Relaxed structures from a DFT study of P at the coincidence interface of Ir(111) with N-terminated TiN(111)

They can include metastable forms and reference structures, such as a clean host or a free molecule. Learned potentials proposed many of the starting structures, and made any amorphous part.

A slab (Ir92N52PTi39), relaxed in r2SCAN with the first 42 atoms held:
184
Lattice="10.8748 0 0 -5.4374 9.4178 0 0 0 32.82" pbc="T T F"
Ti 7.55 0.943 12.436
Ti 2.505 2.425 12.401
Ti 5.468 3.04 12.425
Ti 3.389 5.272 12.439
Ti 1.255 7.512 12.445
Ti 4.16 8.182 12.442
Ti -3.866 8.955 12.449
Ti 4.538 0.226 12.466
Ti -0.409 1.743 12.467
Ti 8.428 3.881 12.514
Ti 0.479 4.67 12.451
Ti 6.262 5.952 12.511
Ti -1.74 6.808 12.533
N 2.851 0.74 13.329
N 0.884 2.955 13.33
N 3.794 3.553 13.324
N 10.812 0.065 13.394
N 5.825 1.366 13.387
N 6.695 4.219 13.409
N -1.159 5.136 13.415
N 1.765 5.807 13.392
N 4.616 6.474 13.442
N -3.465 7.292 13.416
N -0.461 7.974 13.44
N 8.801 2.199 13.454
N 2.506 8.688 13.609
Ir -0.15 0.739 15.307
Ir 2.589 0.84 15.314
Ir 7.947 0.832 15.347
Ir 5.299 0.951 15.302
Ir -1.645 3.09 15.284
Ir 1.109 3.146 15.314
Ir 3.842 3.274 15.309
Ir 6.533 3.368 15.304
Ir -0.319 5.431 15.304
Ir 2.393 5.567 15.305
Ir 5.172 5.687 15.282
Ir -4.112 7.881 15.308
Ir -1.414 7.909 15.284
Ir 1.184 7.924 15.351
Ir 3.858 7.929 15.352
Ir -2.922 5.562 15.462
P 8.362 3.868 5.572
N 8.732 2.378 6.411
N 6.893 4.286 6.417
N -1.409 4.928 6.415
N 10.84 0.024 6.486
N 2.924 0.715 6.489
N 5.866 1.435 6.547
N 0.832 2.91 6.546
N 3.807 3.632 6.478
N 1.649 5.795 6.482
N 4.616 6.497 6.487
N -0.432 7.919 6.491
N 2.519 8.709 6.482
N -3.36 7.231 6.559
Ti 9.18 0.517 7.214
Ti 2.133 4.116 7.25
Ti 5.057 4.827 7.218
Ti -0.02 6.235 7.221
Ti 2.932 7.001 7.243
Ti 1.264 1.197 7.261
Ti 4.164 1.919 7.256
Ti 5.825 7.759 7.271
Ti -2.088 8.457 7.277
Ti 0.827 9.121 7.263
Ti 7.01 2.555 7.491
Ti -0.715 3.345 7.496
Ti -2.965 5.679 7.509
N 7.545 0.966 8.745
N -0.441 1.697 8.744
N 5.457 3.148 8.746
N 0.401 4.604 8.748
N 3.354 5.304 8.723
N 1.247 7.481 8.734
N 4.18 8.21 8.731
N 4.587 0.218 8.762
N 2.526 2.411 8.754
N 6.275 6.014 8.763
N -1.677 6.739 8.767
N -3.779 8.94 8.77
N 8.37 3.87 8.866
Ti 10.831 0.052 9.902
Ti 2.919 0.705 9.886
Ti 5.84 1.377 9.939
Ti 0.855 2.911 9.929
Ti 3.811 3.613 9.87
Ti 1.709 5.787 9.885
Ti 4.625 6.553 9.907
Ti -0.423 7.923 9.925
Ti 2.495 8.694 9.902
Ti 8.759 2.183 9.979
Ti 6.715 4.328 9.983
Ti -1.263 5.073 9.987
Ti -3.379 7.266 9.973
N 9.192 0.468 11.136
N 1.243 1.209 11.088
N 4.178 1.912 11.081
N 7.11 2.625 11.141
N -0.825 3.382 11.136
N 2.112 4.115 11.079
N 5.018 4.827 11.106
N 0.024 6.292 11.127
N 2.931 7.009 11.117
N 5.824 7.732 11.127
N -2.101 8.45 11.122
N 0.843 9.154 11.138
N -2.932 5.562 11.177
Ir 1.197 0.067 17.502
Ir 3.902 0.078 17.517
Ir 6.586 0.081 17.541
Ir 9.325 0.065 17.527
Ir -0.204 2.394 17.501
Ir 2.516 2.421 17.494
Ir 7.92 2.408 17.498
Ir 5.211 2.454 17.506
Ir -1.571 4.727 17.54
Ir 1.135 4.745 17.503
Ir 3.848 4.792 17.505
Ir 6.55 4.806 17.534
Ir -2.875 7.148 17.547
Ir -0.175 7.115 17.512
Ir 2.504 7.118 17.533
Ir 5.238 7.162 17.495
Ir 1.155 1.638 19.722
Ir 3.871 1.647 19.742
Ir 9.308 1.632 19.719
Ir 6.587 1.655 19.721
Ir -0.21 3.987 19.725
Ir 2.511 3.988 19.732
Ir 5.236 4 19.743
Ir 7.948 3.991 19.728
Ir -1.573 6.338 19.749
Ir 1.158 6.337 19.733
Ir 3.876 6.35 19.731
Ir 6.591 6.347 19.733
Ir -2.927 8.691 19.742
Ir 2.524 8.691 19.726
Ir 5.241 8.699 19.71
Ir -0.199 8.702 19.756
Ir 7.949 0.849 21.942
Ir -0.208 0.855 21.942
Ir -1.567 3.204 21.949
Ir 6.581 3.204 21.948
Ir 3.873 7.912 21.948
Ir 2.512 0.859 21.957
Ir 5.233 0.856 21.969
Ir 1.169 3.208 21.95
Ir 3.877 3.208 21.971
Ir -2.926 5.561 21.974
Ir -0.201 5.55 21.956
Ir 2.522 5.568 21.966
Ir 5.24 5.567 21.973
Ir -4.279 7.918 21.96
Ir -1.564 7.911 21.968
Ir 1.163 7.909 21.972
Ir 3.881 0.059 24.132
Ir 6.594 0.069 24.136
Ir 9.302 0.086 24.147
Ir 7.956 2.405 24.15
Ir 1.184 4.789 24.144
Ir -0.204 7.136 24.13
Ir 1.13 0.038 24.164
Ir -0.219 2.416 24.159
Ir 2.54 2.436 24.156
Ir 5.239 2.477 24.204
Ir -1.603 4.77 24.17
Ir 3.909 4.798 24.202
Ir 6.569 4.794 24.2
Ir -2.971 7.106 24.212
Ir 2.565 7.112 24.197
Ir 5.237 7.108 24.193
Ir 1.182 1.612 26.298
Ir 3.848 1.596 26.297
Ir 6.626 1.648 26.276
Ir 8.041 3.795 26.268
Ir 2.419 3.937 26.279
Ir -0.214 4.028 26.298
Ir 1.108 6.343 26.294
Ir -1.526 6.361 26.288
Ir -2.894 8.722 26.291
Ir -0.192 8.707 26.323
Ir 2.54 8.721 26.275
Ir 5.107 8.882 26.268

A slab (Ir92N52PTi39), relaxed in r2SCAN with the first 42 atoms held:
184
Lattice="10.8748 0 0 -5.4374 9.4178 0 0 0 32.82" pbc="T T F"
Ti 7.55 0.943 12.436
Ti 2.505 2.425 12.401
Ti 5.468 3.04 12.425
Ti 3.389 5.272 12.439
Ti 1.255 7.512 12.445
Ti 4.16 8.182 12.442
Ti -3.866 8.955 12.449
Ti 4.538 0.226 12.466
Ti -0.409 1.743 12.467
Ti 8.428 3.881 12.514
Ti 0.479 4.67 12.451
Ti 6.262 5.952 12.511
Ti -1.74 6.808 12.533
N 2.851 0.74 13.329
N 0.884 2.955 13.33
N 3.794 3.553 13.324
N 10.812 0.065 13.394
N 5.825 1.366 13.387
N 6.695 4.219 13.409
N -1.159 5.136 13.415
N 1.765 5.807 13.392
N 4.616 6.474 13.442
N -3.465 7.292 13.416
N -0.461 7.974 13.44
N 8.801 2.199 13.454
N 2.506 8.688 13.609
Ir -0.15 0.739 15.307
Ir 2.589 0.84 15.314
Ir 7.947 0.832 15.347
Ir 5.299 0.951 15.302
Ir -1.645 3.09 15.284
Ir 1.109 3.146 15.314
Ir 3.842 3.274 15.309
Ir 6.533 3.368 15.304
Ir -0.319 5.431 15.304
Ir 2.393 5.567 15.305
Ir 5.172 5.687 15.282
Ir -4.112 7.881 15.308
Ir -1.414 7.909 15.284
Ir 1.184 7.924 15.351
Ir 3.858 7.929 15.352
Ir -2.922 5.562 15.462
N 2.925 0.715 6.504
N 5.857 1.442 6.509
N 8.781 2.174 6.516
N 0.832 2.898 6.504
N 3.768 3.619 6.5
N 6.696 4.344 6.516
N -1.258 5.071 6.519
N 1.671 5.795 6.51
N 4.605 6.517 6.514
N -3.347 7.238 6.519
N -0.422 7.961 6.517
N 2.509 8.69 6.512
N 5.435 9.413 6.511
Ti 1.253 1.207 7.239
Ti 4.18 1.926 7.234
Ti 2.093 4.101 7.236
Ti 5.021 4.828 7.249
Ti 2.932 7 7.25
Ti 9.198 0.482 7.252
Ti 7.104 2.654 7.256
Ti -0.841 3.379 7.255
Ti -2.928 5.551 7.268
Ti 0.001 6.269 7.261
Ti 5.859 7.729 7.259
Ti -2.091 8.445 7.256
Ti 0.834 9.168 7.251
N 4.594 0.233 8.787
N 7.529 0.961 8.792
N -0.42 1.693 8.786
N 2.508 2.411 8.778
N 5.444 3.137 8.788
N 8.366 3.868 8.808
N 0.41 4.591 8.793
N 3.35 5.306 8.782
N 6.28 6.03 8.807
N -1.681 6.755 8.812
N 1.252 7.483 8.793
N 4.181 8.206 8.792
N -3.766 8.923 8.794
Ti 10.839 0.027 9.909
Ti 2.919 0.706 9.874
Ti 5.848 1.399 9.902
Ti 8.75 2.166 9.927
Ti 0.819 2.911 9.877
Ti 3.781 3.62 9.864
Ti 6.695 4.333 9.919
Ti -1.253 5.076 9.927
Ti 1.712 5.805 9.905
Ti 4.616 6.544 9.922
Ti -3.357 7.244 9.926
Ti -0.401 7.939 9.931
Ti 2.51 8.686 9.913
N 9.194 0.479 11.139
N 1.239 1.211 11.084
N 4.182 1.914 11.078
N 7.116 2.635 11.124
N -0.839 3.385 11.118
N 2.102 4.109 11.08
N 5.026 4.821 11.108
N 0.012 6.288 11.129
N 2.932 7.006 11.136
N 5.837 7.728 11.127
N -2.102 8.446 11.119
N 0.84 9.165 11.138
N -2.93 5.551 11.16
Ir 1.199 0.069 17.505
Ir 3.9 0.081 17.517
Ir 6.59 0.081 17.526
Ir 9.327 0.065 17.527
Ir -0.205 2.394 17.509
Ir 2.516 2.422 17.503
Ir 7.919 2.409 17.498
Ir 5.212 2.454 17.501
Ir -1.571 4.728 17.54
Ir 1.131 4.745 17.503
Ir 3.848 4.789 17.51
Ir 6.551 4.806 17.537
Ir -2.876 7.149 17.547
Ir -0.175 7.114 17.51
Ir 2.507 7.119 17.532
Ir 5.239 7.164 17.5
Ir 1.142 1.633 19.742
Ir 6.592 1.642 19.711
Ir 9.305 1.632 19.723
Ir -0.215 3.987 19.73
Ir 2.5 3.988 19.726
Ir 5.233 3.992 19.738
Ir 7.947 3.987 19.731
Ir -1.565 6.343 19.747
Ir 1.158 6.342 19.731
Ir 6.59 6.343 19.729
Ir 3.872 6.353 19.729
Ir -2.921 8.689 19.744
Ir -0.192 8.707 19.732
Ir 2.519 8.701 19.727
Ir 5.239 8.699 19.714
Ir 3.872 1.643 19.756
Ir 5.236 0.855 21.948
Ir 6.58 3.208 21.942
Ir 2.514 5.557 21.944
Ir -0.212 0.85 21.962
Ir 2.51 0.855 21.969
Ir 7.954 0.85 21.967
Ir -1.569 3.204 21.96
Ir 1.156 3.208 21.964
Ir 3.868 3.2 21.966
Ir -2.914 5.558 21.959
Ir -0.194 5.556 21.966
Ir 5.235 5.557 21.962
Ir -4.273 7.918 21.951
Ir -1.554 7.91 21.974
Ir 1.165 7.93 21.965
Ir 3.871 7.902 21.954
Ir 3.892 0.073 24.135
Ir 1.187 4.799 24.146
Ir -2.904 7.125 24.138
Ir 5.23 7.092 24.145
Ir 1.124 0.062 24.162
Ir 6.622 0.098 24.206
Ir 9.313 0.065 24.165
Ir -0.245 2.402 24.205
Ir 2.512 2.438 24.15
Ir 7.944 2.406 24.203
Ir 5.22 2.469 24.172
Ir -1.564 4.754 24.156
Ir 3.888 4.77 24.176
Ir 6.556 4.769 24.179
Ir 2.568 7.145 24.211
Ir -0.155 7.161 24.166
Ir 1.158 1.599 26.3
Ir 3.816 1.626 26.297
Ir 6.442 1.784 26.265
Ir 2.401 3.905 26.297
Ir -0.203 4.047 26.301
Ir 7.942 3.989 26.287
Ir 1.194 6.338 26.34
Ir -1.506 6.354 26.341
Ir 6.762 6.357 26.288
Ir 5.274 8.582 26.329
Ir -2.898 8.702 26.321
Ir -0.229 8.751 26.308
P 3.178 7.682 26.363

A slab (Ir93N52PTi39), relaxed in r2SCAN with the first 42 atoms held:
185
Lattice="10.8748 0 0 -5.4374 9.4178 0 0 0 32.82" pbc="T T F"
Ti 7.55 0.943 12.436
Ti 2.505 2.425 12.401
Ti 5.468 3.04 12.425
Ti 3.389 5.272 12.439
Ti 1.255 7.512 12.445
Ti 4.16 8.182 12.442
Ti -3.866 8.955 12.449
Ti 4.538 0.226 12.466
Ti -0.409 1.743 12.467
Ti 8.428 3.881 12.514
Ti 0.479 4.67 12.451
Ti 6.262 5.952 12.511
Ti -1.74 6.808 12.533
N 2.851 0.74 13.329
N 0.884 2.955 13.33
N 3.794 3.553 13.324
N 10.812 0.065 13.394
N 5.825 1.366 13.387
N 6.695 4.219 13.409
N -1.159 5.136 13.415
N 1.765 5.807 13.392
N 4.616 6.474 13.442
N -3.465 7.292 13.416
N -0.461 7.974 13.44
N 8.801 2.199 13.454
N 2.506 8.688 13.609
Ir -0.15 0.739 15.307
Ir 2.589 0.84 15.314
Ir 7.947 0.832 15.347
Ir 5.299 0.951 15.302
Ir -1.645 3.09 15.284
Ir 1.109 3.146 15.314
Ir 3.842 3.274 15.309
Ir 6.533 3.368 15.304
Ir -0.319 5.431 15.304
Ir 2.393 5.567 15.305
Ir 5.172 5.687 15.282
Ir -4.112 7.881 15.308
Ir -1.414 7.909 15.284
Ir 1.184 7.924 15.351
Ir 3.858 7.929 15.352
Ir -2.922 5.562 15.462
P 3.352 5.319 5.561
N 3.716 3.828 6.399
N 1.875 5.74 6.401
N 4.453 6.377 6.41
N 2.937 0.741 6.478
N 5.823 1.475 6.483
N 8.779 2.179 6.498
N 0.84 2.895 6.544
N -1.218 5.088 6.494
N -3.369 7.242 6.493
N -0.409 7.946 6.488
N 2.497 8.691 6.546
N 5.426 9.377 6.484
N 6.697 4.361 6.555
Ti 4.16 1.971 7.196
Ti 0.042 6.269 7.216
Ti 5.843 7.707 7.23
Ti -2.088 8.449 7.25
Ti 9.2 0.503 7.269
Ti 1.246 1.166 7.254
Ti 7.111 2.648 7.276
Ti -0.859 3.375 7.278
Ti -2.886 5.572 7.281
Ti 0.801 9.2 7.263
Ti 1.994 4.013 7.474
Ti 5.151 4.805 7.492
Ti 2.899 7.136 7.487
N 4.596 0.241 8.729
N 2.522 2.419 8.734
N 5.424 3.142 8.743
N 0.429 4.606 8.747
N 1.253 7.469 8.746
N 4.185 8.193 8.746
N -3.775 8.924 8.73
N 7.521 0.978 8.766
N -0.43 1.68 8.761
N 8.385 3.87 8.783
N 3.352 5.31 8.841
N 6.266 6.042 8.76
N -1.676 6.755 8.751
Ti 2.903 0.706 9.864
Ti 5.84 1.429 9.895
Ti 8.752 2.164 9.931
Ti 0.802 2.881 9.923
Ti 3.781 3.633 9.929
Ti -1.22 5.076 9.92
Ti -3.354 7.224 9.919
Ti -0.391 7.953 9.918
Ti 5.379 9.415 9.905
Ti 6.732 4.334 9.967
Ti 1.72 5.806 9.96
Ti 4.603 6.526 9.973
Ti 2.499 8.708 9.955
N 9.194 0.485 11.145
N 1.242 1.204 11.08
N 4.179 1.903 11.075
N 7.119 2.632 11.128
N -0.84 3.382 11.122
N 2.095 4.098 11.096
N 5.037 4.817 11.126
N 0.005 6.295 11.127
N 5.846 7.735 11.126
N -2.1 8.447 11.099
N 0.829 9.17 11.136
N -2.922 5.559 11.158
N 2.931 7.016 11.155
Ir 1.196 0.067 17.503
Ir 3.901 0.08 17.518
Ir 6.591 0.083 17.528
Ir 9.327 0.065 17.527
Ir -0.204 2.394 17.505
Ir 2.517 2.421 17.495
Ir 7.92 2.41 17.497
Ir 5.213 2.456 17.502
Ir -1.571 4.728 17.542
Ir 1.135 4.745 17.504
Ir 3.849 4.791 17.509
Ir 6.553 4.806 17.538
Ir -2.876 7.149 17.546
Ir -0.175 7.114 17.513
Ir 2.507 7.118 17.531
Ir 5.238 7.162 17.499
Ir 1.156 1.637 19.725
Ir 3.873 1.646 19.742
Ir 6.592 1.646 19.716
Ir 9.309 1.633 19.722
Ir -0.21 3.987 19.728
Ir 2.51 3.988 19.735
Ir 5.235 3.996 19.744
Ir 7.948 3.989 19.731
Ir -1.568 6.343 19.748
Ir 1.158 6.338 19.734
Ir 6.588 6.345 19.732
Ir 3.871 6.35 19.734
Ir -2.92 8.693 19.741
Ir -0.189 8.707 19.742
Ir 2.519 8.698 19.721
Ir 5.239 8.7 19.714
Ir -4.277 7.921 21.948
Ir -0.209 0.852 21.95
Ir 2.512 0.86 21.963
Ir 5.243 0.852 21.958
Ir 7.955 0.852 21.954
Ir -1.569 3.202 21.957
Ir 1.163 3.205 21.956
Ir 3.874 3.2 21.971
Ir 6.58 3.211 21.953
Ir -0.2 5.549 21.962
Ir -2.922 5.56 21.962
Ir 2.514 5.568 21.967
Ir 5.235 5.563 21.972
Ir -1.564 7.91 21.976
Ir 1.165 7.92 21.963
Ir 3.878 7.908 21.953
Ir 1.133 0.065 24.147
Ir 3.891 0.069 24.146
Ir 1.174 4.784 24.148
Ir -2.926 7.13 24.139
Ir -0.192 7.14 24.143
Ir 6.608 0.077 24.161
Ir 9.313 0.072 24.175
Ir -0.237 2.404 24.189
Ir 2.531 2.43 24.16
Ir 7.952 2.42 24.179
Ir 5.228 2.466 24.197
Ir -1.579 4.757 24.153
Ir 3.88 4.781 24.199
Ir 6.541 4.772 24.197
Ir 2.55 7.107 24.193
Ir 5.207 7.092 24.191
Ir 1.174 1.6 26.3
Ir 3.845 1.604 26.306
Ir 6.617 1.667 26.286
Ir 2.385 3.916 26.294
Ir -0.227 4.027 26.299
Ir 7.923 3.958 26.29
Ir -1.55 6.345 26.325
Ir 1.113 6.336 26.303
Ir 6.707 6.416 26.292
Ir -2.915 8.711 26.328
Ir -0.168 8.719 26.328
Ir 2.555 8.706 26.285
Ir 5.191 8.693 26.289

A slab (Ir92N52PTi39), relaxed in r2SCAN with the first 42 atoms held:
184
Lattice="10.8748 0 0 -5.4374 9.4178 0 0 0 32.82" pbc="T T F"
Ti 7.55 0.943 12.436
Ti 2.505 2.425 12.401
Ti 5.468 3.04 12.425
Ti 3.389 5.272 12.439
Ti 1.255 7.512 12.445
Ti 4.16 8.182 12.442
Ti -3.866 8.955 12.449
Ti 4.538 0.226 12.466
Ti -0.409 1.743 12.467
Ti 8.428 3.881 12.514
Ti 0.479 4.67 12.451
Ti 6.262 5.952 12.511
Ti -1.74 6.808 12.533
N 2.851 0.74 13.329
N 0.884 2.955 13.33
N 3.794 3.553 13.324
N 10.812 0.065 13.394
N 5.825 1.366 13.387
N 6.695 4.219 13.409
N -1.159 5.136 13.415
N 1.765 5.807 13.392
N 4.616 6.474 13.442
N -3.465 7.292 13.416
N -0.461 7.974 13.44
N 8.801 2.199 13.454
N 2.506 8.688 13.609
Ir -0.15 0.739 15.307
Ir 2.589 0.84 15.314
Ir 7.947 0.832 15.347
Ir 5.299 0.951 15.302
Ir -1.645 3.09 15.284
Ir 1.109 3.146 15.314
Ir 3.842 3.274 15.309
Ir 6.533 3.368 15.304
Ir -0.319 5.431 15.304
Ir 2.393 5.567 15.305
Ir 5.172 5.687 15.282
Ir -4.112 7.881 15.308
Ir -1.414 7.909 15.284
Ir 1.184 7.924 15.351
Ir 3.858 7.929 15.352
Ir -2.922 5.562 15.462
N 2.925 0.716 6.504
N 5.858 1.443 6.509
N 8.781 2.174 6.516
N 0.832 2.898 6.504
N 3.768 3.619 6.5
N 6.697 4.344 6.516
N -1.258 5.071 6.519
N 1.672 5.795 6.51
N 4.606 6.518 6.514
N -3.347 7.238 6.519
N -0.421 7.961 6.517
N 2.509 8.69 6.512
N 5.435 9.414 6.511
Ti 1.254 1.207 7.239
Ti 4.181 1.926 7.234
Ti 2.093 4.101 7.235
Ti 5.021 4.828 7.249
Ti 2.932 7 7.25
Ti 9.199 0.483 7.252
Ti 7.104 2.654 7.256
Ti -0.841 3.379 7.256
Ti -2.928 5.551 7.267
Ti 0.001 6.27 7.261
Ti 5.86 7.729 7.259
Ti -2.091 8.445 7.256
Ti 0.835 9.168 7.251
N 4.595 0.233 8.787
N 7.53 0.962 8.792
N -0.419 1.693 8.786
N 2.508 2.411 8.778
N 5.445 3.137 8.788
N 8.367 3.869 8.808
N 0.41 4.591 8.793
N 3.35 5.306 8.782
N 6.281 6.03 8.807
N -1.681 6.755 8.812
N 1.252 7.483 8.793
N 4.182 8.206 8.792
N -3.766 8.923 8.794
Ti 10.839 0.027 9.909
Ti 2.92 0.706 9.874
Ti 5.849 1.399 9.902
Ti 8.75 2.166 9.927
Ti 0.82 2.911 9.877
Ti 3.782 3.62 9.864
Ti 6.696 4.333 9.919
Ti -1.253 5.077 9.927
Ti 1.712 5.805 9.905
Ti 4.616 6.545 9.922
Ti -3.357 7.245 9.925
Ti -0.401 7.939 9.931
Ti 2.511 8.685 9.913
N 9.194 0.479 11.139
N 1.239 1.211 11.084
N 4.182 1.914 11.078
N 7.116 2.635 11.124
N -0.839 3.385 11.119
N 2.102 4.109 11.08
N 5.027 4.821 11.108
N 0.013 6.288 11.129
N 2.932 7.006 11.136
N 5.837 7.729 11.127
N -2.101 8.446 11.119
N 0.84 9.165 11.138
N -2.93 5.551 11.16
Ir 1.198 0.068 17.503
Ir 3.902 0.081 17.517
Ir 6.592 0.082 17.529
Ir 9.327 0.064 17.526
Ir -0.203 2.393 17.507
Ir 2.519 2.422 17.504
Ir 7.92 2.409 17.498
Ir 5.215 2.457 17.502
Ir -1.57 4.728 17.541
Ir 1.133 4.745 17.503
Ir 3.85 4.79 17.509
Ir 6.553 4.806 17.536
Ir -2.875 7.149 17.545
Ir -0.174 7.114 17.51
Ir 2.507 7.119 17.532
Ir 5.239 7.163 17.498
Ir 1.147 1.628 19.739
Ir 3.878 1.647 19.742
Ir 6.596 1.643 19.717
Ir 9.308 1.631 19.725
Ir -0.215 3.985 19.729
Ir 2.504 3.987 19.724
Ir 5.234 3.997 19.741
Ir 7.948 3.989 19.731
Ir -1.566 6.343 19.746
Ir 1.158 6.344 19.735
Ir 6.589 6.345 19.73
Ir 3.871 6.353 19.73
Ir -2.917 8.692 19.739
Ir -0.185 8.706 19.742
Ir 2.521 8.703 19.728
Ir 5.238 8.695 19.711
Ir 5.239 0.862 21.949
Ir 6.583 3.212 21.944
Ir 2.514 5.549 21.939
Ir -4.272 7.92 21.943
Ir -0.205 0.849 21.951
Ir 7.953 0.85 21.977
Ir 2.519 0.857 21.968
Ir -1.569 3.201 21.955
Ir 1.16 3.204 21.957
Ir 3.875 3.202 21.969
Ir -2.918 5.561 21.959
Ir -0.197 5.551 21.961
Ir 5.233 5.564 21.965
Ir -1.556 7.915 21.974
Ir 1.167 7.925 21.968
Ir 3.876 7.899 21.962
Ir 1.145 0.068 24.136
Ir 3.915 0.075 24.143
Ir 2.535 2.44 24.148
Ir 1.179 4.785 24.139
Ir -2.911 7.131 24.132
Ir -0.182 7.144 24.138
Ir 6.664 0.078 24.239
Ir 9.348 0.062 24.167
Ir -0.239 2.398 24.194
Ir 7.957 2.42 24.199
Ir 5.238 2.468 24.171
Ir -1.57 4.753 24.154
Ir 3.88 4.782 24.191
Ir 6.549 4.783 24.179
Ir 2.552 7.119 24.209
Ir 5.206 7.094 24.197
P 2.244 8.361 26.226
Ir 1.183 1.607 26.295
Ir 3.846 1.619 26.296
Ir 6.461 1.851 26.292
Ir 2.371 3.91 26.291
Ir -0.262 3.981 26.305
Ir 7.906 4.002 26.289
Ir -1.545 6.344 26.331
Ir 1.076 6.264 26.307
Ir 6.721 6.405 26.286
Ir -2.902 8.717 26.328
Ir -0.196 8.712 26.345
Ir 5.346 8.698 26.288

A slab (Ir92N52PTi39), relaxed in r2SCAN with the first 42 atoms held:
184
Lattice="10.8748 0 0 -5.4374 9.4178 0 0 0 32.82" pbc="T T F"
Ti 7.55 0.943 12.436
Ti 2.505 2.425 12.401
Ti 5.468 3.04 12.425
Ti 3.389 5.272 12.439
Ti 1.255 7.512 12.445
Ti 4.16 8.182 12.442
Ti -3.866 8.955 12.449
Ti 4.538 0.226 12.466
Ti -0.409 1.743 12.467
Ti 8.428 3.881 12.514
Ti 0.479 4.67 12.451
Ti 6.262 5.952 12.511
Ti -1.74 6.808 12.533
N 2.851 0.74 13.329
N 0.884 2.955 13.33
N 3.794 3.553 13.324
N 10.812 0.065 13.394
N 5.825 1.366 13.387
N 6.695 4.219 13.409
N -1.159 5.136 13.415
N 1.765 5.807 13.392
N 4.616 6.474 13.442
N -3.465 7.292 13.416
N -0.461 7.974 13.44
N 8.801 2.199 13.454
N 2.506 8.688 13.609
Ir -0.15 0.739 15.307
Ir 2.589 0.84 15.314
Ir 7.947 0.832 15.347
Ir 5.299 0.951 15.302
Ir -1.645 3.09 15.284
Ir 1.109 3.146 15.314
Ir 3.842 3.274 15.309
Ir 6.533 3.368 15.304
Ir -0.319 5.431 15.304
Ir 2.393 5.567 15.305
Ir 5.172 5.687 15.282
Ir -4.112 7.881 15.308
Ir -1.414 7.909 15.284
Ir 1.184 7.924 15.351
Ir 3.858 7.929 15.352
Ir -2.922 5.562 15.462
N 2.925 0.716 6.504
N 5.857 1.442 6.509
N 8.78 2.174 6.516
N 0.832 2.898 6.504
N 3.768 3.619 6.501
N 6.696 4.344 6.517
N -1.258 5.071 6.519
N 1.671 5.795 6.51
N 4.605 6.517 6.514
N -3.348 7.238 6.519
N -0.422 7.961 6.517
N 2.509 8.69 6.512
N 5.434 9.413 6.512
Ti 1.253 1.207 7.239
Ti 4.18 1.926 7.235
Ti 2.093 4.101 7.236
Ti 5.021 4.828 7.25
Ti 2.932 7 7.25
Ti 9.198 0.483 7.252
Ti 7.104 2.654 7.256
Ti -0.841 3.379 7.256
Ti -2.929 5.551 7.268
Ti 0.001 6.269 7.261
Ti 5.859 7.729 7.259
Ti -2.091 8.445 7.256
Ti 0.834 9.168 7.252
N 4.594 0.233 8.787
N 7.529 0.961 8.792
N -0.42 1.693 8.787
N 2.508 2.411 8.777
N 5.444 3.137 8.788
N 8.366 3.868 8.808
N 0.41 4.591 8.793
N 3.35 5.306 8.783
N 6.28 6.03 8.807
N -1.681 6.755 8.812
N 1.252 7.483 8.794
N 4.181 8.206 8.792
N -3.767 8.923 8.794
Ti 10.839 0.026 9.909
Ti 2.92 0.706 9.874
Ti 5.849 1.399 9.902
Ti 8.75 2.167 9.927
Ti 0.819 2.911 9.877
Ti 3.782 3.62 9.865
Ti 6.695 4.334 9.919
Ti -1.253 5.076 9.927
Ti 1.712 5.805 9.905
Ti 4.616 6.544 9.922
Ti -3.356 7.245 9.926
Ti -0.402 7.939 9.931
Ti 2.511 8.685 9.914
N 9.194 0.479 11.139
N 1.239 1.211 11.084
N 4.182 1.914 11.078
N 7.116 2.635 11.124
N -0.839 3.385 11.118
N 2.102 4.109 11.08
N 5.027 4.821 11.108
N 0.013 6.288 11.13
N 2.932 7.006 11.136
N 5.837 7.729 11.127
N -2.101 8.445 11.119
N 0.84 9.166 11.138
N -2.93 5.551 11.16
Ir 1.197 0.067 17.503
Ir 3.902 0.081 17.517
Ir 6.589 0.085 17.529
Ir 9.328 0.065 17.526
Ir -0.204 2.392 17.504
Ir 2.516 2.424 17.495
Ir 7.921 2.41 17.499
Ir 5.212 2.457 17.511
Ir -1.569 4.727 17.541
Ir 1.135 4.745 17.503
Ir 3.851 4.79 17.509
Ir 6.555 4.805 17.538
Ir -2.874 7.149 17.545
Ir -0.174 7.113 17.513
Ir 2.509 7.117 17.53
Ir 5.241 7.163 17.501
Ir 1.155 1.636 19.725
Ir 3.873 1.649 19.739
Ir 6.602 1.64 19.726
Ir 9.314 1.631 19.724
Ir -0.207 3.985 19.727
Ir 2.511 3.988 19.734
Ir 5.239 4.002 19.744
Ir 7.954 3.988 19.731
Ir -1.566 6.343 19.748
Ir 1.16 6.337 19.733
Ir 3.874 6.353 19.732
Ir 6.592 6.35 19.732
Ir -2.919 8.693 19.742
Ir -0.186 8.705 19.739
Ir 2.523 8.695 19.717
Ir 5.24 8.7 19.718
Ir 2.525 0.869 21.94
Ir -4.276 7.923 21.948
Ir -0.207 0.848 21.961
Ir 5.243 0.851 21.96
Ir 7.95 0.855 21.952
Ir -1.569 3.201 21.957
Ir 1.162 3.202 21.953
Ir 3.87 3.204 21.978
Ir 6.583 3.212 21.956
Ir -0.198 5.547 21.958
Ir -2.922 5.558 21.964
Ir 2.518 5.567 21.962
Ir 5.238 5.551 21.956
Ir -1.562 7.914 21.972
Ir 1.167 7.919 21.96
Ir 3.879 7.902 21.964
Ir 3.888 0.082 24.126
Ir 1.174 4.786 24.139
Ir -2.916 7.134 24.133
Ir -0.194 7.138 24.136
Ir 1.115 0.067 24.169
Ir 6.605 0.087 24.153
Ir 9.285 0.061 24.17
Ir -0.246 2.392 24.199
Ir 2.521 2.423 24.157
Ir 7.952 2.421 24.178
Ir 5.228 2.479 24.189
Ir -1.574 4.755 24.155
Ir 3.882 4.793 24.195
Ir 6.541 4.783 24.202
Ir 2.559 7.109 24.202
Ir 5.221 7.113 24.204
P 5.523 8.524 26.185
Ir 1.236 1.645 26.316
Ir 3.872 1.631 26.301
Ir 6.617 1.7 26.292
Ir 2.385 3.943 26.286
Ir 7.933 3.938 26.294
Ir -0.225 4.01 26.299
Ir -1.529 6.335 26.327
Ir 1.129 6.325 26.3
Ir 6.751 6.39 26.3
Ir -2.835 8.72 26.332
Ir -0.186 8.727 26.318
Ir 2.389 8.691 26.287
